Relaxed structures from a DFT study of an S vacancy near the interface of amorphous Al2O3 on monolayer MoS2

They can include metastable forms and reference structures, such as a clean host or a free molecule. Learned potentials proposed many of the starting structures, and made any amorphous part.

A periodic cell (Al60H8Mo16O94S31, charge +1, net moment 1 μB), relaxed in HSE06+D3(BJ):
209
Lattice="12.6898 0 0 0 10.9897 0 0 0 19.6064" pbc="T T T"
S 3.674 1.633 1.571
S 6.845 1.645 1.577
S 0.475 1.658 1.636
S 10.013 1.682 1.599
S 2.079 4.386 1.587
S 5.254 4.386 1.568
S 8.447 4.437 1.598
S 11.588 4.435 1.591
S 0.456 7.138 1.573
S 3.68 7.133 1.563
S 6.891 7.138 1.6
S 2.08 9.863 1.592
S 5.284 9.868 1.594
S 8.455 9.862 1.606
S 11.549 9.864 1.611
Mo 2.085 0.728 3.112
Mo 5.261 0.726 3.116
Mo 8.425 0.74 3.121
Mo 11.591 0.734 3.131
Mo 0.493 3.499 3.14
Mo 3.67 3.469 3.111
Mo 6.844 3.48 3.113
Mo 10.021 3.53 3.14
Mo 2.086 6.226 3.098
Mo 5.257 6.215 3.109
Mo 11.611 6.229 3.131
Mo 3.684 8.947 3.115
Mo 0.453 8.951 3.118
Mo 6.881 8.957 3.144
Mo 8.418 6.22 3.153
Mo 10.009 9.002 3.175
S 3.672 1.635 4.644
S 5.25 4.384 4.649
S 10.023 7.146 4.616
S 2.069 9.857 4.606
S 0.499 1.652 4.664
S 6.837 1.653 4.659
S 10.011 1.675 4.654
S 2.095 4.408 4.655
S 8.406 4.412 4.686
S 11.622 4.448 4.676
S 0.495 7.116 4.664
S 3.67 7.12 4.651
S 6.839 7.112 4.68
S 5.264 9.881 4.657
S 8.45 9.916 4.703
S 11.585 9.903 4.692
H 1.912 10.597 6.603
H 8.283 7.038 6.799
H 9.123 2.305 7.227
H 3.225 2.33 7.326
O 2.253 2.628 7.344
O 11.358 3.533 7.333
O 2.267 10.889 7.449
O 10.553 9.14 7.636
O 11.638 6.584 7.684
O 8.498 6.906 7.728
O 12.345 0.645 7.829
O 4.714 2.043 7.771
O 9.472 1.725 7.906
O 0.742 8.896 7.85
O 6.616 4.573 8.005
O 3.83 4.787 8.114
Al 11.996 4.904 8.129
O 1.06 5.344 8.053
Al 1.346 1.306 8.214
Al 11.31 2.069 8.234
Al 10.225 7.557 8.195
Al 11.99 9.877 8.222
Al 0.765 7.148 8.303
O 2.714 7.574 8.31
Al 5.23 3.61 8.412
O 4.534 9.9 8.431
Al 2.173 4.044 8.476
Al 2.51 9.375 8.48
Al 7.098 6.081 8.622
O 5.592 7.141 8.589
Al 5.143 0.621 8.704
Al 3.935 6.413 8.777
O 6.811 1.093 9.13
O 0.483 2.759 9.156
Al 8.526 1.422 9.402
Al 5.501 8.735 9.378
O 2.35 1.107 9.657
O 11.556 4.852 9.856
O 10.088 7.232 9.895
O 10.906 1.945 9.986
O 0.223 7.323 9.997
O 12.012 9.911 10.001
O 9.354 0.062 10.151
O 5.229 3.389 10.196
O 2.589 3.75 10.162
O 6.865 9.366 10.237
O 2.149 9.657 10.235
O 7.581 6.199 10.318
O 4.842 0.548 10.506
O 3.674 6.162 10.527
Al 1.568 2.365 10.643
O 8.008 2.593 10.637
Al 11.732 3.331 10.724
Al 11.236 0.3 10.818
Al 11.514 6.433 10.757
Al 6.193 1.931 10.861
O 4.633 8.57 10.896
Al 0.57 8.857 10.902
Al 3.109 0.152 10.953
Al 3.964 4.448 11.105
Al 8.216 10.124 11.067
Al 8.914 7.16 11.314
O 0.191 0.909 11.385
Al 3.404 7.56 11.638
Al 5.616 9.969 11.738
O 0.462 3.248 11.829
Al 6.816 5.627 11.789
O 9.144 8.854 11.825
O 7.046 0.197 11.981
O 10.519 3.58 12.042
O 2.596 1.676 12.144
Al 8.815 3.142 12.071
O 10.229 6.271 12.105
O 1.744 7.94 12.128
O 12.549 5.71 12.239
O 5.298 4.974 12.277
O 12.038 8.427 12.298
O 3.893 10.357 12.421
O 10.641 10.842 12.488
O 5.87 2.296 12.617
O 2.849 4.391 12.635
O 7.689 4.337 12.685
O 7.722 6.813 12.735
Al 0.753 1.544 12.916
Al 10.531 9.12 12.992
Al 0.981 4.441 13.085
Al 10.928 4.982 13.096
Al 0.446 7.178 13.116
O 8.819 1.816 13.195
O 6.193 9.046 13.177
O 3.991 7.144 13.318
Al 7.077 1.268 13.603
Al 3.185 2.725 13.607
Al 10.314 1.06 13.695
Al 6.073 3.831 13.674
O 1.405 0.049 13.809
Al 3.139 10.851 13.867
Al 3.364 5.606 14.004
O 11.993 1.561 14.075
O 1.457 2.872 14.126
Al 8.09 5.75 14.099
O 1.536 5.893 14.126
Al 4.892 8.421 14.148
O 12.164 4.367 14.295
O 9.625 4.841 14.305
O 9.464 8.669 14.445
O 4.325 3.898 14.462
O 3.731 1.319 14.649
O 12.077 7.169 14.645
Al 7.469 9.165 14.733
O 6.868 2.636 14.807
O 6.539 5.268 14.801
O 6.942 10.926 14.78
O 3.636 9.513 14.921
O 11.714 9.771 14.912
Al 0.241 10.983 15.103
O 9.777 0.446 15.201
Al 12.576 2.856 15.371
O 6.012 8.261 15.476
Al 0.047 5.666 15.641
O 8.454 6.596 15.703
Al 10.122 7.147 15.73
O 3.62 5.865 15.807
Al 9.905 4.375 16.019
Al 12.525 8.4 15.966
Al 10.025 9.811 15.993
O 10.789 2.842 16.209
Al 4.439 4.347 16.214
O 0.486 1.323 16.258
O 1.12 9.669 16.256
Al 4.082 1.463 16.393
O 11.004 5.697 16.385
O 8.24 9.645 16.4
O 0.668 4.138 16.457
Al 2.866 9.547 16.497
Al 7.067 0.045 16.613
Al 7.024 2.778 16.566
Al 7.093 5.535 16.579
O 0.959 7.033 16.587
Al 9.842 1.419 16.655
O 3.365 3.043 16.806
O 8.336 4.158 16.77
O 10.884 8.366 16.751
O 5.734 1.334 16.869
O 5.911 4.11 17.043
O 8.157 1.463 17.121
Al 2.623 6.631 17.094
O 3.013 0.223 17.188
Al 5.567 8.098 17.162
O 3.629 8.158 17.304
O 10.561 0.03 17.475
Al 1.969 3.847 17.584
Al 1.359 0.794 17.664
O 6.323 6.679 17.665
O 5.954 9.805 17.674
H 11.326 10.924 18.058
O 2.568 5.322 18.211
H 5.389 10.271 18.292
O 1.535 2.38 18.538
H 0.481 9.915 18.792
O 0.41 10.867 18.783
H 1.024 2.397 19.358

A periodic cell (Al60H8Mo16O94S31, charge -3, net moment 1 μB), relaxed in HSE06+D3(BJ):
209
Lattice="12.6898 0 0 0 10.9897 0 0 0 19.6064" pbc="T T T"
S 7.19 1.636 1.62
S 3.996 1.663 1.591
S 2.378 4.422 1.609
S 5.598 4.408 1.616
S 8.799 4.421 1.636
S 11.848 4.46 1.636
S 0.731 7.174 1.631
S 4.005 7.152 1.598
S 2.402 9.898 1.615
S 5.608 9.888 1.606
S 10.33 1.623 1.657
S 0.781 1.661 1.683
S 7.276 7.11 1.681
S 8.823 9.818 1.683
S 11.876 9.819 1.677
Mo 5.578 0.738 3.137
Mo 2.42 0.751 3.142
Mo 3.988 3.494 3.13
Mo 2.395 6.256 3.138
Mo 4.008 8.982 3.133
Mo 8.746 0.707 3.188
Mo 11.917 0.712 3.193
Mo 0.8 3.519 3.163
Mo 7.17 3.467 3.164
Mo 10.318 3.453 3.195
Mo 5.581 6.23 3.16
Mo 11.872 6.26 3.214
Mo 0.821 9.001 3.18
Mo 7.178 8.976 3.17
Mo 8.778 6.137 3.281
Mo 10.373 9.008 3.315
S 7.148 1.641 4.7
S 10.337 1.622 4.722
S 0.823 1.671 4.685
S 3.995 1.668 4.66
S 2.403 4.433 4.664
S 5.565 4.394 4.676
S 11.92 4.422 4.696
S 7.152 7.147 4.719
S 0.825 7.157 4.715
S 3.986 7.153 4.676
S 2.434 9.902 4.66
S 5.577 9.9 4.678
S 8.734 4.323 4.758
S 10.32 7.144 4.766
S 8.71 9.893 4.758
S 11.972 9.916 4.771
H 2.06 10.761 6.576
H 8.218 7.009 6.756
H 8.706 1.538 6.917
H 3.102 2.314 7.332
O 2.152 2.64 7.405
O 11.25 3.502 7.351
O 2.124 10.937 7.528
O 9.196 1.54 7.743
O 8.429 6.913 7.704
O 12.184 0.662 7.839
O 4.634 2.085 7.834
O 11.577 6.529 7.762
O 10.447 9.134 7.754
O 0.627 8.885 7.915
Al 10.948 1.967 7.971
O 6.589 4.588 8.057
O 3.822 4.85 8.063
O 0.996 5.336 8.076
Al 11.934 4.819 8.165
Al 10.144 7.511 8.165
Al 11.893 9.89 8.224
Al 1.159 1.362 8.255
Al 0.632 7.122 8.284
O 2.636 7.602 8.327
Al 5.195 3.648 8.4
Al 2.196 4.121 8.392
O 4.495 9.952 8.401
Al 2.349 9.383 8.457
Al 7.05 6.119 8.594
O 5.543 7.183 8.574
Al 5.098 0.645 8.687
Al 3.893 6.469 8.733
O 6.747 1.117 9.172
O 0.396 2.776 9.262
Al 5.426 8.778 9.334
Al 8.5 1.452 9.403
O 2.165 1.127 9.717
O 10.563 1.937 9.746
O 11.493 4.731 9.895
O 10.012 7.163 9.883
O 0.124 7.291 10.013
O 11.941 9.968 10.037
O 2.618 3.838 10.083
O 9.21 0.014 10.171
O 5.203 3.458 10.209
O 2.04 9.67 10.235
O 7.487 6.227 10.315
O 6.764 9.379 10.252
O 4.743 0.588 10.494
O 3.651 6.205 10.5
Al 1.609 2.539 10.622
O 7.934 2.6 10.647
Al 11.72 3.061 10.634
Al 11.431 6.317 10.714
Al 10.964 0.284 10.762
Al 6.128 1.964 10.845
O 4.525 8.63 10.841
Al 3.016 0.168 10.919
Al 0.451 8.833 10.886
Al 3.944 4.505 11.093
Al 8.101 10.092 11.113
Al 8.857 7.125 11.296
O 12.349 1.235 11.386
Al 3.314 7.608 11.583
Al 5.507 9.992 11.711
O 0.478 3.333 11.816
Al 6.744 5.631 11.785
O 9.07 8.816 11.82
O 6.943 0.2 11.997
O 10.494 3.455 12.027
O 2.466 1.702 12.116
Al 8.758 3.147 12.064
O 10.137 6.175 12.075
O 1.655 7.947 12.103
O 5.216 5.019 12.322
O 12.469 5.724 12.256
O 11.961 8.456 12.329
O 3.783 10.378 12.39
O 10.462 10.827 12.492
O 5.759 2.316 12.608
O 2.806 4.392 12.595
O 7.61 4.332 12.655
O 7.663 6.806 12.731
Al 0.587 1.652 12.849
Al 10.447 9.125 13.018
Al 0.933 4.484 13.09
Al 10.871 4.896 13.051
Al 0.371 7.189 13.111
O 6.097 9.054 13.146
O 8.702 1.826 13.192
O 3.92 7.19 13.238
Al 6.97 1.28 13.596
Al 3.09 2.746 13.619
O 1.245 0.083 13.664
Al 10.208 1.083 13.677
Al 5.948 3.839 13.711
Al 2.986 10.856 13.816
Al 3.372 5.616 13.939
O 11.881 1.59 14.079
O 1.364 2.896 14.124
Al 8.036 5.709 14.065
O 1.511 5.905 14.102
Al 4.795 8.439 14.126
O 12.099 4.378 14.302
O 9.55 4.761 14.268
O 9.364 8.647 14.444
O 4.194 3.924 14.513
O 3.613 1.301 14.604
O 12.043 7.181 14.65
Al 7.375 9.181 14.722
O 6.755 2.632 14.797
O 6.477 5.269 14.754
O 6.839 10.932 14.772
O 3.539 9.538 14.875
O 11.582 9.794 14.879
Al 0.148 10.983 15.032
O 9.661 0.475 15.184
Al 12.477 2.852 15.379
O 5.913 8.315 15.463
Al 12.631 5.665 15.652
O 3.658 6.031 15.668
O 8.378 6.549 15.677
Al 10.004 7.169 15.742
Al 9.781 4.375 16.011
Al 12.443 8.403 15.962
O 1.066 9.622 16.037
Al 9.942 9.842 15.987
O 0.416 1.303 16.219
O 10.685 2.851 16.217
O 10.891 5.705 16.349
Al 3.971 1.43 16.355
Al 4.161 4.447 16.404
O 8.155 9.65 16.373
O 0.552 4.139 16.486
Al 6.951 5.501 16.533
Al 2.77 9.564 16.464
Al 6.962 0.037 16.62
Al 6.872 2.766 16.56
O 0.884 6.995 16.612
Al 9.732 1.425 16.661
O 3.201 2.951 16.745
O 8.2 4.138 16.734
O 10.8 8.377 16.727
O 5.622 1.317 16.827
O 5.748 4.104 16.982
Al 2.595 6.669 16.955
O 2.88 0.216 17.146
O 8.038 1.461 17.103
Al 5.47 8.109 17.154
O 3.54 8.185 17.26
O 10.469 0.022 17.428
Al 1.86 3.763 17.576
O 6.191 6.658 17.584
Al 1.239 0.798 17.68
O 5.875 9.788 17.692
O 2.839 5.174 17.825
H 11.26 10.864 17.984
O 1.387 2.365 18.548
O 0.232 10.687 18.499
H 5.659 10.074 18.588
H 0.172 10.427 19.425
H 1.117 2.308 19.5

A periodic cell (Al60H8Mo16O94S31, charge +2), relaxed in HSE06+D3(BJ):
209
Lattice="12.6898 0 0 0 10.9897 0 0 0 19.6064" pbc="T T T"
S 3.731 1.514 1.583
S 6.915 1.518 1.598
S 10.078 1.537 1.616
S 2.136 4.274 1.604
S 5.325 4.268 1.581
S 8.531 4.322 1.619
S 11.625 4.324 1.612
S 0.491 7.019 1.598
S 3.742 7.017 1.579
S 6.982 7.023 1.615
S 2.138 9.748 1.599
S 8.527 9.712 1.625
S 11.611 9.718 1.632
S 5.343 9.755 1.6
S 0.53 1.523 1.656
Mo 2.147 0.603 3.124
Mo 5.318 0.608 3.124
Mo 8.492 0.604 3.135
Mo 11.649 0.595 3.15
Mo 0.545 3.378 3.145
Mo 3.729 3.356 3.115
Mo 6.913 3.364 3.12
Mo 2.14 6.108 3.105
Mo 5.327 6.097 3.11
Mo 11.627 6.124 3.147
Mo 0.519 8.829 3.129
Mo 3.743 8.834 3.117
Mo 6.938 8.837 3.146
Mo 10.08 3.39 3.153
Mo 8.525 6.12 3.163
Mo 10.071 8.824 3.186
S 3.734 1.521 4.646
S 5.319 4.27 4.647
S 3.735 7.002 4.643
S 2.139 9.733 4.613
S 0.558 1.53 4.661
S 6.903 1.533 4.657
S 10.073 1.536 4.664
S 2.155 4.291 4.651
S 8.478 4.3 4.689
S 11.671 4.32 4.674
S 0.546 6.996 4.667
S 6.914 6.994 4.676
S 10.081 7.016 4.693
S 5.326 9.761 4.655
S 8.514 9.771 4.706
S 11.642 9.752 4.699
H 1.739 10.544 6.66
H 8.266 7.072 6.806
H 3.248 2.359 7.304
H 9.195 2.516 7.337
O 2.271 2.65 7.3
O 11.342 3.584 7.325
O 2.248 10.897 7.394
O 10.541 9.177 7.615
O 4.717 2.07 7.746
O 11.626 6.626 7.675
O 8.483 6.941 7.733
O 12.346 0.674 7.806
O 0.731 8.933 7.83
O 9.488 1.814 7.923
O 6.602 4.608 7.988
O 1.05 5.377 8.035
O 3.813 4.812 8.101
Al 11.985 4.951 8.132
Al 1.362 1.33 8.179
Al 10.212 7.596 8.194
Al 11.977 9.912 8.217
Al 11.362 2.127 8.262
Al 0.761 7.185 8.297
O 2.703 7.607 8.292
Al 5.218 3.641 8.405
O 4.514 9.933 8.426
Al 2.15 4.058 8.461
Al 2.518 9.409 8.476
Al 7.08 6.114 8.627
O 5.574 7.171 8.584
Al 5.135 0.654 8.704
Al 3.916 6.438 8.772
O 6.802 1.13 9.121
O 0.493 2.781 9.082
Al 8.513 1.471 9.394
Al 5.487 8.764 9.378
O 2.351 1.135 9.629
O 11.54 4.897 9.856
O 10.072 7.277 9.892
O 10.939 1.994 10.012
O 0.214 7.361 9.986
O 11.998 9.945 9.99
O 9.349 0.115 10.142
O 2.56 3.772 10.149
O 5.207 3.415 10.185
O 6.851 9.404 10.228
O 2.14 9.689 10.224
O 7.563 6.233 10.32
O 4.83 0.582 10.5
O 3.649 6.19 10.518
Al 1.532 2.38 10.621
O 7.992 2.635 10.637
Al 11.239 0.336 10.819
Al 11.671 3.408 10.773
Al 11.498 6.489 10.761
Al 3.095 0.189 10.948
Al 6.177 1.962 10.862
O 4.621 8.596 10.896
Al 0.563 8.894 10.897
Al 3.936 4.474 11.097
Al 8.204 10.171 11.054
Al 8.89 7.205 11.315
O 0.215 0.918 11.372
Al 3.39 7.585 11.637
Al 5.602 10 11.739
O 0.431 3.273 11.812
Al 6.793 5.667 11.793
O 9.125 8.899 11.82
O 7.028 0.234 11.975
O 2.579 1.709 12.131
Al 8.777 3.181 12.084
O 10.473 3.642 12.067
O 10.211 6.327 12.107
O 1.73 7.974 12.123
O 12.527 5.743 12.234
O 5.275 5.003 12.266
O 12.021 8.455 12.284
O 3.879 10.392 12.415
O 10.637 10.878 12.482
O 5.853 2.331 12.615
O 2.824 4.422 12.627
O 7.662 4.38 12.7
O 7.697 6.855 12.737
Al 0.746 1.568 12.91
Al 10.515 9.152 12.987
Al 0.958 4.47 13.076
Al 10.9 5.046 13.113
Al 0.432 7.211 13.112
O 8.798 1.848 13.199
O 6.173 9.081 13.182
O 3.972 7.169 13.32
Al 7.054 1.302 13.605
Al 3.165 2.756 13.594
Al 10.295 1.09 13.691
Al 6.05 3.867 13.671
O 1.391 0.08 13.814
Al 3.126 10.881 13.865
Al 3.337 5.635 14.006
O 11.977 1.591 14.067
O 1.435 2.903 14.114
Al 8.055 5.8 14.111
O 1.514 5.922 14.122
Al 4.871 8.448 14.149
O 12.14 4.402 14.292
O 9.6 4.909 14.319
O 9.445 8.702 14.444
O 4.301 3.933 14.455
O 3.713 1.354 14.643
O 12.059 7.201 14.638
Al 7.446 9.198 14.732
O 6.842 2.673 14.809
O 6.505 5.307 14.813
O 6.921 10.961 14.781
O 3.612 9.54 14.921
O 11.699 9.801 14.905
Al 0.216 0.031 15.098
O 9.763 0.477 15.2
Al 12.554 2.89 15.363
O 5.99 8.289 15.479
Al 0.028 5.701 15.637
O 8.419 6.643 15.72
Al 10.093 7.18 15.736
O 3.588 5.885 15.819
Al 9.885 4.413 16.025
Al 12.502 8.433 15.959
Al 10.001 9.84 15.986
O 10.767 2.878 16.203
Al 4.432 4.377 16.203
O 0.459 1.356 16.262
O 1.091 9.711 16.276
Al 4.065 1.498 16.385
O 10.985 5.735 16.392
O 8.219 9.68 16.401
O 0.649 4.17 16.452
Al 2.841 9.576 16.495
Al 7.049 0.081 16.611
Al 9.822 1.455 16.649
Al 7.006 2.817 16.567
Al 7.071 5.577 16.592
O 0.939 7.069 16.585
O 10.864 8.402 16.75
O 3.351 3.08 16.811
O 8.316 4.198 16.778
O 5.714 1.368 16.873
O 8.138 1.5 17.122
O 5.892 4.146 17.056
Al 2.597 6.66 17.103
O 3.001 0.256 17.185
Al 5.545 8.137 17.165
O 3.605 8.191 17.312
O 10.536 0.069 17.482
Al 1.951 3.882 17.575
Al 1.344 0.817 17.656
O 6.299 6.72 17.686
O 5.934 9.846 17.679
H 11.297 10.968 18.065
O 2.518 5.359 18.238
H 5.311 10.342 18.212
O 1.517 2.411 18.544
H 0.43 9.934 18.698
O 0.438 10.883 18.815
H 0.932 2.452 19.307

A periodic cell (Al60H8Mo16O94S32), relaxed in r2SCAN+rVV10:
210
Lattice="12.6898 0 0 0 10.9897 0 0 0 19.6064" pbc="T T T"
S 3.689 1.622 1.533
S 6.857 1.621 1.534
S 10.029 1.619 1.537
S 5.27 4.363 1.533
S 8.442 4.367 1.528
S 11.626 4.366 1.525
S 0.52 7.115 1.51
S 3.697 7.106 1.523
S 6.857 7.112 1.535
S 10.02 7.123 1.525
S 2.116 9.856 1.537
S 5.277 9.86 1.534
S 8.442 9.861 1.533
S 11.587 9.859 1.546
S 0.49 1.631 1.609
S 2.095 4.361 1.556
Mo 2.108 0.705 3.094
Mo 5.272 0.704 3.093
Mo 8.44 0.702 3.091
Mo 11.604 0.693 3.108
Mo 3.688 3.449 3.101
Mo 0.509 3.471 3.125
Mo 6.859 3.452 3.094
Mo 10.035 3.462 3.087
Mo 2.105 6.204 3.081
Mo 5.273 6.19 3.093
Mo 8.446 6.195 3.086
Mo 11.619 6.207 3.067
Mo 0.502 8.941 3.074
Mo 3.7 8.932 3.087
Mo 6.863 8.947 3.093
Mo 10.022 8.947 3.101
S 3.689 1.612 4.648
S 10.027 1.631 4.641
S 11.608 4.406 4.634
S 0.513 7.116 4.635
S 3.689 7.107 4.65
S 6.861 7.111 4.648
S 10.036 7.111 4.641
S 2.095 9.837 4.609
S 0.511 1.618 4.665
S 6.857 1.621 4.654
S 2.108 4.389 4.661
S 5.275 4.362 4.657
S 8.448 4.367 4.652
S 11.618 9.849 4.656
S 5.274 9.86 4.651
S 8.441 9.864 4.66
H 1.909 10.677 6.603
H 8.31 7.011 6.771
H 8.843 1.712 6.962
H 3.18 2.319 7.323
O 11.366 3.506 7.294
O 2.214 2.644 7.366
O 2.213 10.936 7.485
O 11.634 6.548 7.709
O 8.505 6.911 7.715
O 10.532 9.137 7.671
O 12.278 0.659 7.811
O 9.334 1.588 7.778
O 4.7 2.068 7.782
O 0.716 8.901 7.867
O 6.646 4.586 7.996
O 1.063 5.347 8.046
Al 11.1 2.005 8.053
O 3.873 4.834 8.058
Al 12 4.847 8.151
Al 10.222 7.536 8.192
Al 11.968 9.887 8.229
Al 1.26 1.353 8.254
Al 0.734 7.142 8.293
O 2.708 7.596 8.314
Al 5.256 3.634 8.394
Al 2.238 4.105 8.418
O 4.525 9.928 8.425
Al 2.476 9.396 8.472
Al 7.113 6.102 8.608
O 5.609 7.171 8.574
Al 5.157 0.64 8.692
Al 3.955 6.452 8.752
O 6.821 1.113 9.137
O 0.467 2.778 9.239
Al 8.562 1.446 9.409
Al 5.498 8.76 9.367
O 2.288 1.133 9.692
O 10.693 1.952 9.803
O 11.562 4.762 9.878
O 10.1 7.204 9.897
O 0.208 7.308 10.004
O 12.005 9.949 10.023
O 2.668 3.827 10.107
O 9.309 0.023 10.165
O 5.266 3.438 10.194
O 6.854 9.372 10.25
O 2.12 9.679 10.241
O 7.581 6.215 10.314
O 4.828 0.587 10.496
O 3.714 6.196 10.514
Al 1.661 2.503 10.634
O 8.005 2.597 10.654
Al 11.794 3.124 10.664
Al 11.515 6.344 10.739
Al 11.08 0.291 10.787
Al 3.103 0.173 10.943
Al 6.196 1.954 10.86
O 4.612 8.609 10.884
Al 0.542 8.846 10.905
Al 4.012 4.497 11.111
Al 8.192 10.101 11.112
Al 8.933 7.144 11.313
O 12.547 1.163 11.38
Al 3.404 7.58 11.634
O 0.542 3.331 11.824
Al 6.833 5.634 11.792
O 9.154 8.832 11.841
Al 5.598 9.978 11.75
O 7.027 0.2 12.005
O 10.573 3.471 12.047
O 2.559 1.7 12.123
Al 8.835 3.143 12.077
O 10.212 6.184 12.084
O 1.741 7.947 12.131
O 5.312 5.003 12.306
O 12.551 5.738 12.264
O 12.037 8.463 12.333
O 3.882 10.389 12.42
O 10.565 10.848 12.509
O 5.84 2.31 12.628
O 2.875 4.417 12.633
O 7.698 4.336 12.689
O 7.738 6.816 12.748
Al 0.688 1.625 12.878
Al 10.525 9.14 13.034
Al 1.001 4.485 13.1
Al 10.94 4.915 13.083
Al 0.437 7.205 13.139
O 8.784 1.827 13.219
O 6.187 9.047 13.183
O 3.997 7.16 13.316
Al 7.054 1.271 13.626
Al 3.184 2.735 13.615
O 1.355 0.071 13.723
Al 10.292 1.089 13.712
Al 6.07 3.843 13.698
Al 3.097 10.848 13.864
Al 3.383 5.625 14.021
O 11.976 1.585 14.101
O 1.459 2.895 14.137
Al 8.11 5.741 14.107
O 1.553 5.918 14.152
Al 4.897 8.423 14.169
O 12.176 4.38 14.317
O 9.633 4.799 14.312
O 4.319 3.91 14.492
O 9.448 8.677 14.476
O 3.701 1.314 14.656
O 12.082 7.189 14.677
O 6.849 2.64 14.832
O 6.551 5.277 14.814
Al 7.48 9.165 14.765
O 6.933 10.926 14.81
O 3.629 9.519 14.921
O 11.692 9.791 14.916
Al 0.23 0.016 15.071
O 9.764 0.472 15.23
Al 12.586 2.87 15.397
O 6.014 8.27 15.503
Al 0.048 5.681 15.673
O 8.468 6.589 15.719
O 3.643 5.904 15.819
Al 10.126 7.164 15.767
Al 9.906 4.377 16.044
Al 12.531 8.423 15.989
Al 10.025 9.837 16.033
O 1.139 9.679 16.194
O 0.51 1.327 16.251
O 10.803 2.854 16.251
Al 4.415 4.363 16.259
Al 4.073 1.464 16.405
O 11.003 5.706 16.407
O 8.24 9.65 16.439
O 0.673 4.155 16.488
Al 2.873 9.555 16.509
Al 7.014 2.782 16.597
Al 7.093 5.538 16.598
O 0.963 7.048 16.626
Al 7.061 0.049 16.653
Al 9.845 1.435 16.698
O 3.349 3.04 16.821
O 8.333 4.157 16.788
O 10.892 8.387 16.779
O 5.726 1.343 16.887
O 5.903 4.12 17.062
Al 2.635 6.649 17.118
O 3.014 0.223 17.206
O 8.152 1.468 17.157
Al 5.569 8.107 17.197
O 3.635 8.175 17.328
O 10.57 0.035 17.494
Al 1.966 3.848 17.626
Al 1.359 0.8 17.674
O 6.329 6.683 17.683
O 5.944 9.818 17.698
H 11.335 10.895 18.083
O 2.623 5.318 18.21
H 5.414 10.264 18.367
O 1.517 2.378 18.553
O 0.372 10.845 18.725
H 0.535 9.928 18.945
H 1.037 2.369 19.402
